Relaxed structures: Pm-3m LaB6(111) on Fm-3m Cu(100)

3 cells of LaB6(111) on 14 of Cu(100), with [10-1] along [01-3]; the film is strained by +4.1% and −4.2% in the plane and +0.1% along its normal. The learned potential PET-MAD placed the film on the substrate, for up to three pairs of terminations. DFT then relaxed up to 6 Å on each side of the interface, with the rest of the substrate held and the rest of the film rigid, and the same atoms of each slab alone.

The interface (90 B, 98 Cu and 15 La atoms), relaxed in r2SCAN+rVV10:
203
Lattice="2.5239 5.0479 0 -15.1436 5.0479 0 0 0 35.84" pbc="T T F"
Cu -5.048 2.523 6.583
Cu -2.524 2.523 6.583
Cu 0 2.523 6.583
Cu -12.62 5.047 6.583
Cu -10.096 5.047 6.583
Cu -7.572 5.047 6.583
Cu -5.048 5.047 6.583
Cu -2.524 5.047 6.583
Cu 0 5.047 6.583
Cu 2.524 5.047 6.583
Cu -12.62 7.571 6.583
Cu -10.096 7.571 6.583
Cu -7.572 7.571 6.583
Cu -5.048 7.571 6.583
Cu -1.263 1.261 8.301
Cu -8.834 3.784 8.301
Cu -6.311 3.785 8.301
Cu -3.787 3.785 8.301
Cu -1.263 3.785 8.301
Cu 1.261 3.784 8.301
Cu -13.882 6.308 8.301
Cu -11.358 6.308 8.301
Cu -8.834 6.308 8.301
Cu -6.311 6.308 8.301
Cu -3.787 6.308 8.301
Cu -1.263 6.308 8.301
Cu -11.358 8.832 8.301
Cu -8.834 8.832 8.301
Cu 0.001 0.001 10.079
Cu -7.571 2.525 10.079
Cu -5.047 2.525 10.079
Cu -2.523 2.525 10.079
Cu 0.001 2.525 10.079
Cu -12.619 5.049 10.079
Cu -10.095 5.049 10.079
Cu -7.571 5.049 10.079
Cu -5.047 5.049 10.079
Cu -2.523 5.049 10.079
Cu 0.001 5.049 10.079
Cu -12.619 7.573 10.079
Cu -10.095 7.573 10.079
Cu -7.571 7.573 10.079
Cu -3.786 1.262 11.833
Cu -1.262 1.262 11.833
Cu -11.358 3.786 11.833
Cu -8.834 3.786 11.833
Cu -6.31 3.786 11.833
Cu -3.786 3.786 11.833
Cu -1.262 3.786 11.833
Cu 1.262 3.786 11.833
Cu -13.882 6.31 11.833
Cu -11.358 6.31 11.833
Cu -8.834 6.31 11.833
Cu -6.31 6.31 11.833
Cu -3.786 6.31 11.833
Cu -11.358 8.834 11.833
Cu -5.037 5.042 13.547
Cu -7.563 2.536 13.589
Cu -5.045 2.53 13.618
Cu -2.523 2.52 13.611
Cu -0.01 2.523 13.626
Cu -2.515 5.01 13.583
Cu 0.011 5.028 13.602
Cu -12.614 5.055 13.619
Cu -10.117 5.073 13.577
Cu -7.58 5.055 13.551
Cu -12.616 7.574 13.632
Cu -10.099 7.593 13.599
Cu -7.577 7.604 13.607
Cu -12.623 10.082 13.626
Cu -8.841 3.872 15.329
Cu -6.305 3.872 15.334
Cu -3.777 6.244 15.308
Cu -13.891 6.303 15.343
Cu -8.826 6.319 15.303
Cu -6.305 6.277 15.273
Cu -1.273 6.269 15.296
Cu -1.292 1.255 15.423
Cu -11.329 3.837 15.408
Cu -3.824 3.828 15.41
Cu -1.287 3.763 15.44
Cu 1.251 3.79 15.423
Cu -11.312 6.319 15.442
Cu -11.318 8.803 15.422
Cu -5.047 7.531 16.846
Cu -5.236 2.59 17.042
Cu -7.391 7.6 17.044
Cu -2.772 2.464 17.116
Cu -7.567 5.118 17.113
Cu -2.461 5.107 17.149
Cu -0.063 2.503 17.171
Cu -12.655 5.073 17.153
Cu -9.841 7.525 17.177
Cu -12.577 7.572 17.151
Cu -12.6 10.082 17.159
Cu 0.015 5.046 17.269
Cu -10.102 5.023 17.36
Cu -4.956 5.108 17.651
B -8.832 6.204 18.734
B -2.89 6.309 18.826
B -1.139 6.26 18.806
B 0.467 1.226 18.851
B -4.525 2.707 18.937
B 1.25 2.739 18.86
B -12.96 6.324 18.91
B -7.111 6.327 18.875
B -8.137 7.748 18.936
La -7.766 3.415 19.498
La -1.777 3.413 19.551
La -11.143 8.505 19.569
B -4.817 4.074 19.845
B -9.981 5.595 19.801
B -5.857 5.615 19.809
B 0.074 5.565 19.818
B -4.061 5.681 19.827
B -0.685 0.588 19.863
B -10.807 4.064 19.881
B 1.049 4.077 19.866
B -11.748 5.607 19.86
B -1.63 1.083 21.294
B -11.677 4.61 21.311
B -9.915 4.623 21.299
B -5.775 4.582 21.251
B 0.123 4.581 21.296
B 1.876 4.635 21.327
B -4.012 4.661 21.292
B -10.854 6.138 21.287
B -4.996 6.136 21.276
La -4.655 1.757 21.694
La -13.917 6.797 21.744
La -8.038 6.785 21.71
B -8.694 3.922 22.247
B -1.841 2.424 22.276
B -2.802 3.939 22.251
B -6.926 3.969 22.275
B -1.036 3.973 22.297
B -11.074 7.475 22.278
B -5.207 7.469 22.265
B -12.056 8.976 22.273
B -10.296 9.036 22.315
B -8.651 2.912 23.686
B -2.767 2.916 23.688
B -6.889 2.954 23.716
B -1.005 2.955 23.728
B -7.858 4.464 23.696
B -1.972 4.465 23.706
B -12.013 7.955 23.698
B -10.254 8.003 23.735
B -11.226 9.506 23.722
La -10.925 5.133 24.198
La -5.036 5.133 24.198
La 0.853 5.133 24.198
B -5.669 2.237 24.661
B 0.22 2.236 24.661
B -3.916 2.293 24.687
B -13.969 5.816 24.67
B -8.079 5.816 24.67
B -2.19 5.816 24.67
B -13.17 7.341 24.687
B -9.034 7.284 24.661
B -7.281 7.341 24.687
B 0.267 1.242 26.117
B -4.838 2.786 26.118
B 1.051 2.786 26.118
B -13.123 6.33 26.128
B -8.988 6.29 26.117
B -7.234 6.33 26.128
B -3.099 6.29 26.117
B -1.344 6.33 26.128
B -8.203 7.834 26.118
La -7.828 3.431 26.533
La -1.939 3.431 26.533
La -11.193 8.478 26.533
B -0.897 0.616 27.114
B -10.93 4.141 27.101
B -5.041 4.141 27.101
B 0.848 4.141 27.101
B -11.883 5.626 27.076
B -5.994 5.626 27.076
B -0.104 5.626 27.076
B -10.151 5.664 27.114
B -4.262 5.664 27.114
B -1.817 1.099 28.579
B -11.853 4.634 28.561
B -5.964 4.634 28.561
B -0.075 4.634 28.561
B -10.138 4.669 28.597
B -4.248 4.669 28.597
B 1.641 4.669 28.597
B -11.072 6.147 28.579
B -5.183 6.147 28.579
La -4.792 1.728 28.884
La -14.047 6.776 28.884
La -8.158 6.776 28.884
B -2.064 2.55 29.3
B -8.838 3.914 29.304
B -2.948 3.914 29.304
B -7.233 3.978 29.302
B -1.344 3.978 29.302
B -11.319 7.598 29.3
B -5.43 7.598 29.3
B -12.203 8.962 29.304
B -10.598 9.026 29.302

The strained slab of Pm-3m LaB6(111) alone (90 B and 15 La atoms), relaxed in r2SCAN+rVV10:
105
Lattice="2.5239 5.0479 0 -15.1436 5.0479 0 0 0 24" pbc="T T F"
B 0.584 1.25 6.85
B -8.671 6.298 6.85
B -2.781 6.298 6.85
B -3.697 1.318 6.864
B -4.569 2.688 6.863
B 1.321 2.688 6.863
B -12.952 6.366 6.864
B -7.062 6.366 6.864
B -7.934 7.736 6.863
La -7.72 3.472 7.304
La -1.83 3.472 7.304
La -11.085 8.52 7.304
B -0.667 0.608 7.646
B -10.71 4.12 7.632
B -4.821 4.12 7.632
B 1.068 4.12 7.632
B -11.659 5.612 7.609
B -5.77 5.612 7.609
B 0.119 5.612 7.609
B -9.922 5.655 7.646
B -4.033 5.656 7.646
B -1.601 1.104 9.088
B -11.643 4.608 9.077
B -9.89 4.648 9.113
B -5.753 4.609 9.077
B -4.001 4.648 9.113
B 0.136 4.609 9.077
B 1.889 4.648 9.113
B -10.855 6.152 9.088
B -4.966 6.152 9.088
La -4.673 1.782 9.66
La -13.928 6.83 9.66
La -8.038 6.83 9.66
B -1.813 2.442 10.076
B -8.671 3.946 10.065
B -2.782 3.946 10.065
B -6.906 3.995 10.09
B -1.016 3.995 10.09
B -11.068 7.49 10.076
B -5.179 7.49 10.076
B -12.036 8.993 10.065
B -10.271 9.043 10.09
B -8.622 2.931 11.505
B -2.732 2.931 11.505
B -6.864 2.973 11.533
B -0.974 2.973 11.533
B -7.834 4.48 11.515
B -1.944 4.48 11.515
B -11.987 7.979 11.505
B -10.229 8.02 11.533
B -11.199 9.528 11.515
La -10.898 5.151 12.016
La -5.008 5.151 12.016
La 0.881 5.151 12.016
B -5.641 2.254 12.479
B -3.888 2.311 12.505
B 0.248 2.254 12.479
B -13.941 5.834 12.489
B -8.052 5.834 12.489
B -2.162 5.834 12.489
B -9.006 7.302 12.479
B -13.142 7.359 12.505
B -7.253 7.359 12.505
B -3.841 1.3 13.946
B 0.294 1.26 13.936
B -4.81 2.804 13.936
B 1.079 2.804 13.936
B -13.095 6.348 13.946
B -8.96 6.308 13.936
B -7.206 6.348 13.946
B -3.071 6.308 13.936
B -8.175 7.852 13.936
La -7.8 3.448 14.351
La -1.911 3.448 14.351
La -11.165 8.496 14.351
B -0.869 0.634 14.933
B -10.902 4.159 14.919
B -5.013 4.159 14.919
B 0.876 4.159 14.919
B -11.855 5.644 14.895
B -5.966 5.644 14.895
B -0.077 5.644 14.895
B -10.123 5.681 14.933
B -4.234 5.682 14.933
B -1.79 1.117 16.397
B -11.825 4.651 16.379
B -10.11 4.687 16.415
B -5.936 4.651 16.379
B -4.221 4.687 16.415
B -0.047 4.651 16.379
B 1.668 4.687 16.415
B -11.044 6.165 16.397
B -5.155 6.165 16.397
La -4.764 1.746 16.703
La -14.019 6.794 16.703
La -8.13 6.794 16.703
B -2.037 2.568 17.118
B -8.81 3.932 17.122
B -2.921 3.932 17.122
B -7.205 3.996 17.12
B -1.316 3.996 17.12
B -11.291 7.616 17.118
B -5.402 7.616 17.118
B -12.175 8.98 17.122
B -10.571 9.044 17.12
